Relaxed crystal structures

Zr2As (I4/mmm), relaxed in r2SCAN:
{"group": "I4/mmm", "cell": {"a": 3.942, "c": 15.228}, "sites": [["Zr", "4c", 0, 0.5, 0], ["Zr", "4e", 0, 0, 0.3207], ["As", "4e", 0, 0, 0.1379]]}

Zr2As (P4/nmm), relaxed in r2SCAN:
{"group": "P4/nmm", "origin": 2, "cell": {"a": 3.919, "c": 7.739}, "sites": [["Zr", "2a", 0.75, 0.25, 0], ["Zr", "2c", 0.25, 0.25, 0.367], ["As", "2c", 0.25, 0.25, 0.7292]]}

Zr2As (I4/mcm), relaxed in r2SCAN:
{"group": "I4/mcm", "cell": {"a": 6.534, "c": 5.578}, "sites": [["Zr", "8h", 0.1587, 0.6587, 0], ["As", "4a", 0, 0, 0.25]]}

Zr2As (C2/m), relaxed in r2SCAN:
{"group": "C2/m", "cell": {"a": 10.271, "b": 3.586, "c": 7.662, "beta": 119.8}, "sites": [["Zr", "4i", 0.4286, 0, 0.1435], ["Zr", "4i", 0.15, 0, 0.5462], ["As", "4i", 0.1633, 0, 0.1775]]}

Zr2Ge (I4/mmm), relaxed in r2SCAN:
{"group": "I4/mmm", "cell": {"a": 3.938, "c": 15.481}, "sites": [["Zr", "4c", 0, 0.5, 0], ["Zr", "4e", 0, 0, 0.3198], ["Ge", "4e", 0, 0, 0.1388]]}

Zr2As (P63/mmc), relaxed in r2SCAN:
{"group": "P6_3/mmc", "cell": {"a": 3.571, "c": 12.094}, "sites": [["Zr", "4f", "1/3", "2/3", 0.102], ["As", "2b", 0, 0, 0.25]]}

Zr2As (P63/mmc), relaxed in r2SCAN:
{"group": "P6_3/mmc", "cell": {"a": 4.863, "c": 5.668}, "sites": [["Zr", "2a", 0, 0, 0], ["Zr", "2d", "1/3", "2/3", 0.75], ["As", "2c", "1/3", "2/3", 0.25]]}
